Relaxed structures: amorphous SiO2/HfO2 with an oxide layer of 50% Ba and 50% Lu

Each slab has the added oxide between SiO2 below and HfO2 above. Learned potentials melted, quenched and relaxed it. DFT then relaxed only its middle, for up to 12 steps.

A slab (Ba4Hf24Lu4O106Si24), relaxed in r2SCAN:
162
Lattice="10.5 0 0 0 10.5 0 0 0 30" pbc="T T F"
O 6.117 7.909 5.543
O 3.55 8.438 5.481
O 8.722 7.001 5.714
O 0.806 8.001 5.676
O 2.307 5.9 5.922
O 5.354 0.035 6.14
Si 2.321 7.546 6.103
O 6.654 5.325 6.184
Si 4.986 8.916 6.168
Si 7.18 6.887 6.273
O 6.625 2.439 6.545
Si 10.06 7.42 6.58
O 7.717 10.283 7.009
Si 6.469 0.862 7.065
O 0.992 3.598 7.116
Si 6.401 3.985 7.126
Si 1.484 5.181 7.171
O 0.138 6.085 7.34
O 9.618 8.591 7.632
O 4.889 4.062 7.696
O 2.421 7.739 7.718
O 7.299 7.582 7.759
O 4.834 8.659 7.774
Si 8.091 9.01 7.996
O 7.447 4.266 8.325
O 2.571 5.163 8.397
Si 1.266 2.675 8.451
O 0.709 1.144 8.564
O 2.889 2.609 8.642
Si 3.432 8.661 8.568
O 2.777 10.134 8.561
O 6.251 1.048 8.69
Si 3.678 4.028 8.762
Si 1.527 0.088 9.478
O 7.848 9.5 9.497
O 0.62 3.466 9.711
Si 7.702 4.764 9.829
Si 6.668 0.041 9.937
O 0.691 9.255 9.873
O 9.028 5.648 9.999
O 4.171 4.477 10.247
O 6.457 5.655 10.245
O 3.189 8.215 10.162
O 5.462 9.538 10.423
O 0.74 6.726 10.642
O 7.768 3.481 10.807
O 2.013 0.663 10.899
Si 1.236 8.201 10.986
O 7.434 0.911 11.05
Si 5.2 5.35 11.224
Si 4.492 8.465 11.225
Si 0.45 3.281 11.313
Si 9.883 6.053 11.332
O 9.863 2.054 11.494
O 4.867 6.959 11.516
Si 8.228 2.214 11.647
O 1.905 2.955 11.989
O 10.413 4.639 11.986
Si 2.451 1.432 12.252
O 9.161 6.951 12.425
O 4.058 1.29 12.455
O 1.179 8.614 12.472
O 3.9 9.217 12.475
O 5.464 4.665 12.606
Ba 8.906 9.574 12.964
O 7.978 2.167 13.204
O 6.227 10.13 13.284
Si 4.657 10.45 13.258
O 1.839 1.045 13.677
Ba 3.879 3.77 14.443
Ba 6.837 6.369 14.504
O 5.775 2.051 14.69
Si 7.299 2.48 14.672
O 4.305 6.451 14.694
O 4.165 10.36 14.776
Ba 0.856 7.161 14.929
O 10.472 10.33 14.918
Si 0.901 1.144 15.02
O 0.159 2.547 15.101
O 7.7 3.979 15.093
O 7.946 8.969 15.371
Lu 6.32 10.415 15.532
O 8.034 1.422 15.753
O 2.548 5.167 16.302
O 1.79 1 16.433
Lu 9.299 3.414 16.453
O 10.365 5.202 16.486
Hf 3.985 6.629 16.55
O 2.544 8.157 16.644
Lu 3.519 10.015 16.723
Lu 9.285 9.951 16.657
O 5.316 8.48 16.823
O 5.656 5.59 17.061
O 10.47 8.343 17.181
O 5.284 0.73 17.271
Hf 1.265 4.836 17.84
O 0.11 3.096 18.131
O 7.062 3.135 18.265
O 7.691 10.051 18.289
O 2.613 3.154 18.376
O 7.865 6.744 18.381
Hf 1.302 1.516 18.451
O 2.683 6.471 18.499
Hf 6.468 8.316 18.472
Hf 1.248 8.075 18.61
O 2.364 10.086 18.604
O 10.128 0.458 18.677
Hf 6.417 1.316 18.822
Hf 6.555 5.035 18.787
O 0.245 6.196 19.083
O 5.446 6.936 19.453
O 5.314 9.622 19.491
O 4.89 4.575 19.847
O 4.785 1.58 19.969
O 10.307 8.538 20.036
Hf 3.53 3.169 20.14
Hf 9.036 6.731 20.055
Hf 8.912 10.092 20.088
Hf 3.714 6.406 20.192
Hf 3.639 10.234 20.18
O 7.624 1.106 20.507
O 2.222 1.426 20.463
O 7.769 5.171 20.479
O 2.731 8.309 20.505
O 7.741 8.407 20.477
O 2.42 4.846 20.64
O 3.634 3.139 22.236
O 8.883 3.136 22.234
O 3.635 6.628 22.235
O 8.883 6.633 22.234
O 3.637 10.129 22.23
O 8.889 10.131 22.234
O 1.104 3.132 22.425
O 6.354 3.133 22.428
O 1.105 6.63 22.425
O 6.355 6.631 22.431
O 1.109 10.132 22.433
O 6.36 10.13 22.423
Hf 2.221 1.383 22.715
Hf 7.472 1.383 22.711
Hf 2.224 4.882 22.717
Hf 7.473 4.882 22.717
Hf 2.224 8.38 22.712
Hf 7.475 8.381 22.716
Hf 4.886 3.131 23.821
Hf 10.135 3.132 23.819
Hf 4.886 6.63 23.822
Hf 10.137 6.631 23.82
Hf 4.889 10.129 23.814
Hf 10.136 10.13 23.822
O 0.78 1.383 24.244
O 3.589 1.384 24.186
O 6.031 1.379 24.236
O 8.837 1.385 24.187
O 0.784 4.879 24.242
O 3.59 4.889 24.195
O 6.034 4.878 24.246
O 8.841 4.889 24.192
O 0.786 8.379 24.242
O 3.593 8.382 24.185
O 6.036 8.383 24.243
O 8.843 8.383 24.192

A slab (Ba4Hf24Lu4O106Si24), relaxed in r2SCAN:
162
Lattice="10.5 0 0 0 10.5 0 0 0 29" pbc="T T F"
O 10.174 3.996 5.149
O 0.719 6.55 5.217
O 10.313 9.225 5.309
O 9.475 1.37 5.54
O 7.575 3.194 5.451
O 2.319 4.42 5.527
O 6.128 1.006 5.627
O 4.923 3.544 5.801
Si 0.816 5 5.781
Si 9.132 2.937 5.857
Si 0.765 8.012 5.92
O 2.261 8.677 5.98
Si 6.217 2.586 6.128
O 4.152 6.164 6.069
Si 10.264 0.127 6.194
O 5.412 8.695 6.203
Si 3.755 4.588 6.3
O 3.888 0.28 6.38
O 1.303 0.606 6.41
Si 5.433 10.312 6.521
Si 2.505 10.096 6.783
Si 4.936 7.294 6.946
O 0.504 5.069 7.379
O 6.242 6.45 7.393
O 9.269 3.171 7.461
O 0.287 7.834 7.465
O 9.679 10.195 7.657
O 6.409 2.52 7.753
O 8.171 8.088 7.814
O 3.454 4.271 7.864
O 6.099 10.469 8.004
Si 9.75 4.507 8.246
Si 9.619 8.668 8.214
O 4.032 7.667 8.25
O 8.523 5.543 8.373
Si 7.463 6.754 8.386
O 2.544 9.824 8.375
Si 6.594 1.3 8.814
Si 3.354 8.735 9.255
O 8.073 1.297 9.494
Si 3.583 4.506 9.484
O 10.09 4.088 9.759
O 9.702 8.376 9.791
O 4.577 5.717 9.901
O 6.943 6.846 9.9
O 2.104 4.758 10.043
O 5.656 1.444 10.131
O 4.485 9.5 10.121
O 2.339 7.909 10.161
O 4.036 3.283 10.425
O 7.144 9.74 10.647
Si 0.682 4.703 10.796
Si 5.76 6.29 10.866
Si 8.126 0.558 10.962
O 0.362 6.289 10.993
Si 5.679 9.321 11.203
Si 4.784 2.145 11.299
O 9.573 10.39 11.288
Si 1.542 7.329 11.433
Si 9.612 8.741 11.368
O 5.358 7.725 11.629
O 3.597 1.185 11.899
O 6.164 5.345 12.04
O 0.637 8.564 11.993
O 7.867 1.507 12.222
O 0.512 3.96 12.177
Ba 8.28 4.215 12.406
O 2.547 6.703 12.493
O 8.601 8.183 12.466
O 5.555 2.651 12.613
O 5.573 10.019 12.624
Ba 2.829 4.01 13.28
Si 3.266 0.723 13.447
Lu 4.138 7.714 13.524
O 2.986 9.614 13.696
Ba 0.248 10.382 13.819
Lu 6.454 0.994 13.858
O 1.986 1.591 13.856
Lu 7.722 8.146 14.521
O 4.411 0.999 14.602
O 8.256 10.338 14.623
O 8.428 6.074 14.726
O 4.105 5.85 14.763
O 5.571 8.515 14.914
O 1.527 5.477 15.337
O 10.402 8.039 15.488
Hf 10.114 6.028 15.803
Si 2.952 6.148 15.872
O 2.778 7.815 15.864
Lu 4.032 9.77 15.857
O 6.667 1.319 16.263
Hf 8.325 0.198 16.598
Ba 6.19 4.715 16.604
O 7.698 8.693 16.674
O 2.073 10.332 16.862
O 9.179 4.646 16.992
O 9.668 1.734 17.06
Hf 1.141 8.502 17.06
O 3.416 5.656 17.32
O 0.367 6.671 17.614
O 10.12 9.762 17.708
O 4.908 9.953 17.816
O 4.378 2.73 17.933
O 5.705 6.668 17.981
Hf 0.889 1.053 18.152
Hf 5.999 1.587 18.288
O 1.178 3.002 18.348
Hf 6.438 8.457 18.261
Hf 9.368 3.361 18.413
O 7.516 0.073 18.523
O 7.399 2.984 18.509
O 2.473 8.173 18.776
Hf 4.038 6.339 19.204
O 2.487 1.037 19.417
Hf 3.099 3.189 19.4
Hf 0.658 6.273 19.522
Hf 3.63 9.857 19.472
O 2.288 5.159 19.569
O 7.756 8.165 19.592
Hf 9.083 9.609 19.554
O 10.15 0.969 19.781
O 10.044 4.708 19.813
O 5.054 0.925 19.94
O 4.728 4.59 19.851
O 4.885 8.203 19.891
O 10.449 8.148 19.96
O 3.667 2.872 21.558
O 8.918 2.874 21.562
O 3.658 6.358 21.561
O 8.908 6.358 21.563
O 3.665 9.862 21.56
O 8.917 9.862 21.561
O 0.941 9.858 21.749
O 0.941 2.864 21.753
O 6.192 2.867 21.755
O 0.935 6.36 21.757
O 6.184 6.366 21.762
O 6.187 9.863 21.756
Hf 5.077 1.116 22.044
Hf 10.328 1.111 22.043
Hf 5.071 4.614 22.048
Hf 10.318 4.611 22.048
Hf 5.071 8.113 22.048
Hf 10.323 8.109 22.045
Hf 2.409 2.863 23.14
Hf 7.66 2.866 23.145
Hf 2.404 6.358 23.144
Hf 7.655 6.364 23.148
Hf 2.408 9.859 23.14
Hf 7.658 9.863 23.142
O 3.699 1.115 23.509
O 8.951 1.115 23.509
O 3.695 4.612 23.518
O 8.945 4.614 23.524
O 3.696 8.111 23.515
O 8.948 8.111 23.514
O 1.26 1.109 23.568
O 6.511 1.114 23.57
O 1.254 4.61 23.574
O 6.504 4.614 23.577
O 1.256 8.112 23.573
O 6.506 8.118 23.578

A slab (Ba4Hf24Lu4O106Si24), relaxed in r2SCAN:
162
Lattice="10.5 0 0 0 10.5 0 0 0 30" pbc="T T F"
O 3.506 0.895 5.493
O 6.03 0.002 5.621
O 0.724 1.404 5.644
O 8.492 1.073 5.721
O 3.828 8.836 5.933
Si 4.524 10.298 6.157
Si 2.151 1.126 6.376
Si 9.848 1.529 6.501
O 7.426 4.479 6.55
O 1.508 7.546 6.494
Si 7.138 0.727 6.566
O 4.62 3.964 6.606
O 1.972 4.996 6.703
O 9.909 5.659 6.784
O 9.697 3.078 6.907
Si 2.565 8.672 6.977
O 6.497 2.115 7.137
O 1.912 10.171 7.098
Si 6.124 3.7 7.209
Si 0.924 6.165 7.168
O 2.488 2.455 7.272
Si 3.104 3.962 7.273
Si 8.919 4.444 7.256
O 7.571 10.186 7.75
O 4.598 0.019 7.795
O 9.974 0.565 7.814
O 3.237 8.404 8.451
Si 8.942 10.105 8.632
O 3.309 4.565 8.738
O 0.801 6.593 8.737
O 6.092 4.233 8.752
O 8.658 4.427 8.874
O 9.435 8.549 8.867
Si 4.135 9.627 9.079
Si 7.266 4.908 9.668
O 6.884 6.509 9.81
Si 10.385 7.497 9.758
O 3.24 0.123 9.944
O 5.351 8.897 9.88
O 8.689 0.332 10.04
Si 3.012 4.838 10.32
O 0.75 1.105 10.377
O 1.423 4.528 10.632
O 9.788 6.291 10.682
Si 6.301 7.779 10.697
O 3.282 6.332 10.936
O 0.652 8.409 10.868
Si 2.215 0.689 11.027
Si 9.828 0.897 11.067
O 4.148 3.943 11.058
O 7.405 4.239 11.133
O 7.409 8.705 11.373
O 5.363 1.576 11.634
Si 0.32 5.322 11.56
Lu 7.015 0.316 11.721
O 2.714 2.02 11.705
O 8.887 2.052 11.674
Si 4.203 2.609 11.966
O 5.473 7.172 11.96
O 2.01 10.109 12.191
O 9.958 10.279 12.232
Si 8.341 3.541 12.266
Si 0.708 9.157 12.329
O 9.779 4.318 12.361
Si 3.949 6.736 12.39
O 1.028 6.068 12.756
O 3.33 7.932 13.257
O 4.117 5.507 13.408
O 7.329 0.141 13.647
O 4.185 2.95 13.553
O 7.695 3.215 13.644
O 0.649 8.58 13.808
Ba 7.353 8.149 14.207
Si 3.834 4.301 14.434
Ba 9.753 1.401 14.592
Lu 0.191 5.48 14.63
O 2.316 4.29 14.979
Hf 2.431 8.378 14.999
Ba 6.037 1.785 15.171
O 8.741 6.085 15.439
O 3.075 10.156 15.404
O 10.405 3.692 15.579
O 4.903 4.215 15.618
O 9.097 8.988 16.045
O 1.137 6.801 16.058
O 3.827 7.488 16.206
O 6.36 9.719 16.252
O 1.034 1.435 16.448
O 8.388 1.505 16.697
Hf 1.464 3.377 16.73
Si 7.959 5.899 16.845
O 6.522 6.743 16.761
Hf 2.452 0.321 17.243
Hf 10.241 7.959 17.289
O 1.656 8.836 17.262
Hf 8.032 10.195 17.335
Hf 5.325 8.446 17.419
O 7.426 4.489 17.496
Lu 5.162 5.058 17.493
O 3.247 2.269 17.559
O 2.81 4.853 17.727
Hf 2.565 6.822 17.843
O 8.883 6.604 18.003
O 0.224 3.754 18.334
O 4.07 9.785 18.262
O 9.788 9.558 18.431
Lu 8.677 2.762 18.614
O 4.438 6.922 18.621
O 6.937 8.845 18.682
O 7.262 1.004 18.93
O 0.904 6.628 19.003
O 1.863 0.621 19.226
Hf 3.469 3.029 19.446
O 5.067 4.116 19.407
O 9.694 1.494 19.973
Hf 0.33 4.895 19.971
Ba 7.065 6.351 20.092
O 4.332 1.487 20.22
Hf 3.522 10.195 20.234
Hf 0.108 10.347 20.154
Hf 7.076 10.136 20.281
O 8.964 4.309 20.37
O 1.914 3.831 20.608
O 1.843 9.173 20.779
O 5.319 9.235 20.754
O 8.799 9.232 20.774
O 0.105 5.183 22.359
O 3.59 5.183 22.36
O 7.095 5.182 22.355
O 0.104 10.434 22.363
O 3.599 10.432 22.367
O 7.103 10.433 22.369
O 0.104 2.656 22.562
O 3.602 2.656 22.56
O 7.106 2.657 22.557
O 0.098 7.908 22.555
O 3.598 7.907 22.561
O 7.099 7.907 22.552
Hf 1.853 3.774 22.848
Hf 5.352 3.772 22.841
Hf 8.856 3.771 22.844
Hf 1.848 9.024 22.848
Hf 8.85 9.024 22.847
Hf 5.35 9.024 22.851
Hf 0.098 6.438 23.945
Hf 3.596 6.434 23.945
Hf 7.097 6.437 23.94
Hf 0.104 1.185 23.951
Hf 3.603 1.187 23.951
Hf 7.105 1.189 23.951
O 1.849 5.144 24.322
O 5.345 5.143 24.31
O 8.849 5.146 24.311
O 1.851 10.393 24.323
O 5.353 10.394 24.324
O 8.857 10.394 24.321
O 1.855 2.336 24.378
O 5.356 2.336 24.371
O 8.854 2.337 24.378
O 1.845 7.587 24.375
O 5.35 7.584 24.373
O 8.846 7.586 24.372

A slab (Ba4Hf24Lu4O106Si24), relaxed in r2SCAN:
162
Lattice="10.5 0 0 0 10.5 0 0 0 29" pbc="T T F"
O 4.682 3.587 5.094
O 3.889 1.062 5.178
O 7.399 4.626 5.206
O 5.248 6.187 5.172
O 4.439 8.883 5.269
O 2.062 2.992 5.531
O 0.279 1.008 5.611
Si 5.783 4.693 5.59
Si 3.622 2.554 5.817
O 9.86 3.636 5.782
O 9.553 6.292 5.94
O 8.658 9.953 5.867
Si 5.192 7.603 5.966
Si 4.602 10.347 5.976
O 6.201 0.14 6.143
Si 0.587 2.57 6.103
Si 8.778 4.847 6.107
O 6.732 8.081 6.244
O 0.325 8.695 6.378
Si 10.162 10.208 6.408
Si 7.301 9.563 6.646
Si 10.303 7.266 7.032
O 5.727 4.439 7.182
O 4.367 7.405 7.337
O 3.867 2.398 7.437
O 4.069 10.345 7.521
O 1.017 6.368 7.648
O 0.714 2.523 7.719
O 8.222 4.952 7.653
O 10.142 0.188 7.962
O 7.586 9.566 8.249
Si 6.739 4.906 8.34
O 9.318 7.638 8.276
Si 4.22 1.172 8.463
Si 10.347 1.604 8.73
Si 4.479 6.776 8.81
O 8.925 2.306 9.016
O 3.258 5.77 8.992
O 6.013 6.18 8.987
Si 8.855 8.974 9.019
O 5.649 1.156 9.199
Si 1.685 6.329 9.15
O 6.805 3.799 9.529
O 3.083 1.144 9.612
O 1.566 7.757 9.773
O 4.537 7.979 9.9
O 0.579 1.388 10.131
O 1.048 5.104 10.05
Si 8.025 2.946 10.205
O 9.096 9.332 10.479
Si 6.018 0.818 10.77
Si 2.064 1.503 10.83
O 7.363 1.725 11.04
O 6.296 9.71 10.997
O 8.759 3.996 11.171
O 2.282 3.071 11.266
Si 5.243 8.43 11.286
Si 1.688 4.589 11.47
O 9.344 6.684 11.681
O 4.882 1.26 11.769
O 6.16 7.353 12.031
O 2.076 0.584 12.148
O 2.856 5.493 12.06
Ba 4.955 4.016 12.159
Si 9.368 5.162 12.15
Ba 1.496 8.008 12.197
Lu 8.352 8.46 12.359
O 4.098 8.821 12.373
O 0.388 4.619 12.505
O 10.006 9.35 13.168
Lu 3.995 0.255 13.538
O 8.559 5.132 13.568
Lu 0.598 0.475 13.939
O 4.531 2.364 14.088
Lu 4.912 7.451 14.119
O 6.062 5.505 14.2
O 9.323 1.693 14.411
O 7.553 7.71 14.358
Si 7.557 6.081 14.506
O 5.463 9.523 14.634
O 2.29 9.666 14.604
O 1.933 2.201 14.741
Si 3.401 2.678 15.233
O 3.04 7.023 15.253
Ba 0.409 4.241 15.463
O 3.496 4.282 15.51
Si 9.207 1.12 15.91
Ba 6.511 3.367 15.904
O 0.269 7.268 15.913
O 8.097 5.74 15.97
Hf 1.867 8.424 16.125
O 10.398 10.485 16.103
O 7.66 0.692 16.341
O 5.404 7.357 16.308
Hf 6.486 8.933 16.276
O 3.949 1.722 16.433
O 9.843 2.281 16.892
Hf 3.66 5.789 16.938
Hf 9.38 6.853 17.244
O 5.557 10.126 17.58
O 5.226 4.735 17.69
O 2.102 4.81 17.713
O 8.027 8.33 17.706
O 1.992 9.965 17.676
O 9.538 5.03 17.87
O 2.756 7.528 17.884
Hf 0.454 1.014 18.146
Hf 3.814 0.69 18.184
Hf 7.045 0.828 18.442
O 9.061 0.319 18.465
O 2.298 1.965 18.599
O 7.488 2.791 18.57
O 10.46 7.801 18.765
O 5.221 1.851 19.032
O 0.05 2.522 19.41
Hf 1.871 3.817 19.435
Hf 5.628 3.844 19.439
Hf 9.077 3.923 19.421
Hf 1.996 8.714 19.415
Hf 9.046 9.123 19.472
O 3.501 9.961 19.823
O 0.433 10.064 19.881
O 3.754 4.556 19.956
O 7.282 4.888 19.986
O 7.265 10.088 19.969
O 0.317 4.948 20.052
O 2.018 3.593 21.604
O 5.516 3.593 21.603
O 9.012 3.595 21.606
O 2.027 8.843 21.6
O 5.529 8.843 21.605
O 9.023 8.845 21.601
O 2.02 0.872 21.794
O 5.521 0.871 21.801
O 9.02 0.875 21.797
O 2.021 6.122 21.798
O 5.523 6.122 21.8
O 9.022 6.122 21.799
Hf 0.27 5.009 22.087
Hf 3.771 5.009 22.085
Hf 7.27 5.007 22.088
Hf 0.27 10.26 22.079
Hf 3.77 10.258 22.084
Hf 7.271 10.258 22.087
Hf 2.018 2.344 23.187
Hf 5.517 2.346 23.189
Hf 9.017 2.345 23.191
Hf 2.024 7.596 23.186
Hf 5.525 7.595 23.19
Hf 9.024 7.596 23.187
O 0.27 1.197 23.611
O 3.765 1.2 23.609
O 7.269 1.198 23.615
O 0.263 3.64 23.56
O 3.766 3.643 23.561
O 7.261 3.64 23.564
O 0.275 6.449 23.614
O 7.275 6.448 23.615
O 3.773 6.452 23.609
O 0.273 8.891 23.553
O 3.775 8.894 23.561
O 7.276 8.892 23.563

A slab (Ba4Hf24Lu4O106Si24), relaxed in r2SCAN:
162
Lattice="10.5 0 0 0 10.5 0 0 0 29" pbc="T T F"
O 6.337 0.711 5.132
O 6.951 3.549 5.062
O 4.456 2.57 5.433
O 8.089 6.135 5.388
O 9.718 8.455 5.445
Si 6.037 2.273 5.574
O 7.079 8.586 5.614
O 1.895 8.942 5.596
O 0.237 0.528 5.739
Si 7.242 4.876 6.035
Si 8.378 7.651 5.98
Si 0.393 9.435 6.038
O 2.039 2.406 6.069
O 3.613 6.975 6.124
O 4.548 9.423 6.104
Si 6.135 9.835 6.053
O 5.799 5.492 6.428
Si 3.227 8.515 6.451
Si 0.662 1.818 6.645
O 9.952 2.892 6.56
Si 3.451 2.865 6.688
O 3.433 4.455 6.971
Si 4.321 5.8 6.994
O 6.229 2.314 7.171
O 8.01 4.345 7.379
O 8.595 7.397 7.567
O 6.647 10.227 7.551
O 0.296 9.447 7.651
Si 8.977 3.139 7.843
O 2.76 8.645 8.025
O 3.767 2.085 8.106
Si 6.831 1.205 8.172
O 0.946 1.65 8.256
O 8.358 1.677 8.274
O 4.397 6.359 8.491
Si 1.286 8.733 8.713
O 0.512 7.299 8.889
Si 9.348 7.555 9.021
O 9.851 3.463 9.171
O 5.996 1.422 9.53
Si 4.367 1.818 9.651
Si 0.277 2.149 9.674
Ba 2.167 4.9 9.747
O 9.204 9.014 9.713
O 8.811 6.438 10.047
Si 4.803 6.933 9.994
O 4.869 8.557 10.043
O 1.23 9.576 10.059
O 6.251 6.263 10.221
O 9.884 0.983 10.333
O 3.807 0.466 10.414
O 4.244 3.127 10.518
O 1.337 2.757 10.657
Si 10.206 9.92 10.669
O 3.654 6.448 10.997
Si 7.58 6.57 11.124
Si 4.316 9.613 11.181
O 7.53 8.108 11.657
Ba 6.396 3.293 12.167
O 3.258 8.909 12.17
O 10.259 9.671 12.203
O 5.633 9.967 12.154
O 7.637 5.512 12.322
Si 6.479 8.689 12.77
O 4.266 4.661 12.94
O 1.526 6.801 12.953
O 5.503 7.378 12.982
Ba 1.966 2.756 13.099
Hf 3.575 6.873 13.148
Lu 1.388 9.232 13.456
O 9.539 6.962 13.802
Si 0.43 6.212 14.04
O 0.422 4.594 14.117
O 2.099 0.576 14.192
O 7.096 8.819 14.223
Lu 7.578 6.592 14.294
Si 4.476 4.504 14.543
O 7.355 2.551 14.832
O 6.019 4.89 14.905
O 3.5 5.715 14.945
O 3.209 8.149 14.897
O 10.181 2.083 15.071
O 0.247 9.576 15.142
O 3.98 3.109 15.154
Ba 4.8 10.255 15.46
Si 8.646 1.962 15.629
O 0.88 6.638 15.553
O 8.397 5.375 15.939
Hf 1.053 0.732 16.023
O 8.386 0.493 16.247
Lu 10.49 4.258 16.276
O 2.93 1.155 16.608
Hf 6.722 3.879 16.605
Hf 3.022 6.854 16.58
Lu 10.354 8.242 16.616
O 8.647 3.016 16.929
Hf 3.082 3.075 17.213
O 1.989 4.879 17.158
O 8.411 7.676 17.232
O 0.891 2.495 17.437
O 4.845 4.279 17.456
Si 8.444 6.106 17.459
O 6.245 9.618 17.622
O 6.222 2.079 17.684
O 4.619 7.289 17.705
O 1.646 7.659 17.747
O 0.568 10.03 17.676
Hf 7.514 0.603 18.04
O 7.122 5.368 18.044
O 9.915 5.617 18.001
O 3.391 2.452 19.028
O 3.453 9.554 18.957
O 8.931 1.239 19.218
Hf 1.294 5.706 19.163
Hf 5.18 5.686 19.204
Hf 5.28 8.993 19.222
O 3.236 5.681 19.304
Hf 1.589 9.229 19.25
Hf 0.165 2.07 19.417
Hf 5.192 2.229 19.582
O 6.141 0.399 19.86
O 0.882 3.904 19.928
O 1.211 0.553 20.022
O 6.015 3.945 19.984
O 6.103 7.338 19.953
O 1.017 7.471 20.054
O 4.958 2.178 21.637
O 10.21 2.178 21.63
O 4.959 5.678 21.637
O 10.21 5.679 21.631
O 4.96 9.177 21.636
O 10.21 9.177 21.632
O 2.237 2.173 21.832
O 7.485 2.173 21.832
O 2.237 5.673 21.83
O 7.486 5.674 21.831
O 2.238 9.173 21.828
O 7.488 9.172 21.832
Hf 1.125 0.423 22.116
Hf 6.374 0.422 22.121
Hf 1.125 3.923 22.115
Hf 6.373 3.923 22.121
Hf 1.125 7.423 22.114
Hf 6.374 7.423 22.121
Hf 3.71 2.172 23.221
Hf 8.962 2.173 23.216
Hf 3.709 5.672 23.221
Hf 8.961 5.673 23.217
Hf 3.709 9.172 23.219
Hf 8.962 9.171 23.218
O 2.565 0.423 23.643
O 5.005 0.425 23.593
O 7.817 0.423 23.644
O 10.257 0.427 23.588
O 2.564 3.924 23.643
O 5.006 3.925 23.595
O 7.817 3.923 23.643
O 10.257 3.924 23.587
O 2.564 7.423 23.642
O 5.005 7.426 23.595
O 7.816 7.422 23.645
O 10.258 7.426 23.589

A slab (Ba4Hf24Lu4O106Si24), relaxed in r2SCAN:
162
Lattice="10.5 0 0 0 10.5 0 0 0 29" pbc="T T F"
O 7.549 8.555 5.039
O 9.002 6.321 5.221
O 10.416 8.448 5.176
O 5.518 10.246 5.384
O 6.22 2.295 5.571
Si 8.935 7.883 5.58
O 3.552 1.296 5.681
O 8.865 1.651 5.764
O 2.024 6.709 5.833
O 2.268 9.375 5.793
O 0.997 1.225 5.909
O 8.237 4.099 6.03
O 0.493 4.634 5.979
Si 5.123 1.172 6.061
Si 1.264 8.144 6.08
Si 6.49 9.203 6.118
Si 9.44 5.14 6.249
Si 2.34 0.419 6.315
Si 7.66 2.62 6.283
Si 10.136 1.412 6.734
Si 1.809 5.321 6.699
O 3.163 4.462 7.002
O 5.609 8.139 6.974
O 8.773 8.165 7.189
O 7.305 10.165 7.167
O 9.89 0.076 7.613
O 0.75 8.021 7.629
O 5.156 1.197 7.699
O 9.471 5.821 7.726
O 10.246 2.674 7.763
O 2.434 0.303 7.925
O 7.465 2.416 7.887
Si 8.641 9.618 7.891
O 1.423 5.681 8.252
O 5.323 3.706 8.399
Si 4.047 4.688 8.394
O 4.529 6.225 8.405
Si 0.167 6.698 8.425
Si 5.025 7.752 8.45
Si 6.013 2.256 8.596
O 3.753 8.69 8.866
Si 2.855 9.975 9.258
Si 10.195 2.385 9.441
O 8.572 9.326 9.425
O 6.225 7.988 9.574
O 3.172 4.384 9.699
O 10.357 7.343 9.857
O 8.883 1.409 9.98
O 1.003 1.731 10.002
O 5.881 1.852 10.166
O 9.848 3.819 10.18
O 1.709 9.263 10.23
O 3.649 0.44 10.27
Si 8.678 10.451 10.592
Si 0.387 8.563 10.806
Si 6.825 8.387 11.066
Si 4.63 1.403 11.15
Si 3.013 4.183 11.286
O 10.004 9.858 11.343
O 7.321 9.96 11.35
O 8.115 7.41 11.548
O 3.721 2.716 11.573
Si 10.309 3.983 11.741
O 1.453 4.176 11.788
O 5.664 8.059 12.099
O 3.695 5.316 12.164
O 0.357 7.695 12.203
O 9.62 5.377 12.299
Ba 1.538 1.095 12.377
O 4.955 0.648 12.506
Si 9.372 6.96 12.521
O 9.96 2.773 12.706
Ba 6.093 5.46 12.746
Lu 4.668 9.296 13.517
Ba 2.186 6.527 13.939
O 2.652 9.478 13.905
O 9.093 7.295 14.058
O 7.15 3.88 14.458
O 4.689 7.114 14.467
O 1.64 1.826 14.979
Ba 9.275 2.53 15.155
O 4.519 3.699 15.219
O 8.367 10.444 15.347
Si 6.08 3.711 15.624
O 5.089 9.492 15.646
Lu 9.289 8.489 15.762
Lu 2.327 10.494 15.773
Lu 2.701 3.299 16.143
O 1.465 5.075 16.09
Hf 5.585 7.386 16.154
O 6.441 2.173 16.32
O 6.171 5.339 16.39
O 0.802 9.179 16.367
Hf 6.735 10.44 16.433
O 7.275 8.344 16.546
O 2.605 1.451 17.409
O 10.09 7.176 17.499
O 10.177 3.543 17.883
O 5.174 0.453 18.045
Hf 0.666 5.459 17.962
O 4.884 7.085 18.004
O 7.478 3.779 18.063
O 7.723 0.341 18.155
O 0.056 0.371 18.232
O 4.936 3.64 18.241
O 2.193 3.996 18.423
Hf 0.712 8.688 18.392
Hf 6.406 2.072 18.548
Hf 6.107 5.295 18.529
Hf 1.037 2.115 18.58
O 1.903 6.915 18.81
O 2.616 9.296 18.883
Hf 3.85 0.277 19.523
Hf 3.69 7.473 19.622
Hf 9.079 0.425 19.666
Hf 8.808 3.951 19.67
Hf 3.615 3.576 19.758
O 10.365 5.23 19.918
O 7.445 5.441 19.903
O 2.48 1.867 19.986
O 7.772 2.08 19.993
O 4.553 5.53 20.036
O 10.119 9.14 20.033
O 5.013 2.025 20.143
O 10.242 2.074 20.162
O 4.821 9.059 20.161
O 3.747 0.282 21.788
O 8.998 0.28 21.78
O 3.742 3.785 21.791
O 8.994 3.788 21.781
O 3.743 7.282 21.79
O 8.994 7.281 21.78
O 1.024 0.277 21.979
O 6.272 0.28 21.981
O 1.022 3.777 21.982
O 6.269 3.781 21.985
O 1.022 7.277 21.984
O 6.271 7.28 21.986
Hf 5.159 2.029 22.274
Hf 10.412 2.026 22.264
Hf 5.157 5.531 22.276
Hf 10.408 5.527 22.267
Hf 5.16 9.03 22.274
Hf 10.411 9.026 22.265
Hf 2.494 0.276 23.372
Hf 7.748 0.278 23.366
Hf 2.492 3.776 23.375
Hf 7.746 3.78 23.368
Hf 2.494 7.276 23.375
Hf 7.748 7.278 23.369
O 3.79 2.03 23.746
O 9.042 2.032 23.734
O 3.787 5.531 23.749
O 9.04 5.532 23.741
O 3.789 9.029 23.745
O 9.042 9.028 23.736
O 1.347 2.025 23.796
O 6.602 2.029 23.795
O 1.346 5.524 23.797
O 6.6 5.53 23.799
O 1.347 9.028 23.796
O 6.601 9.031 23.797
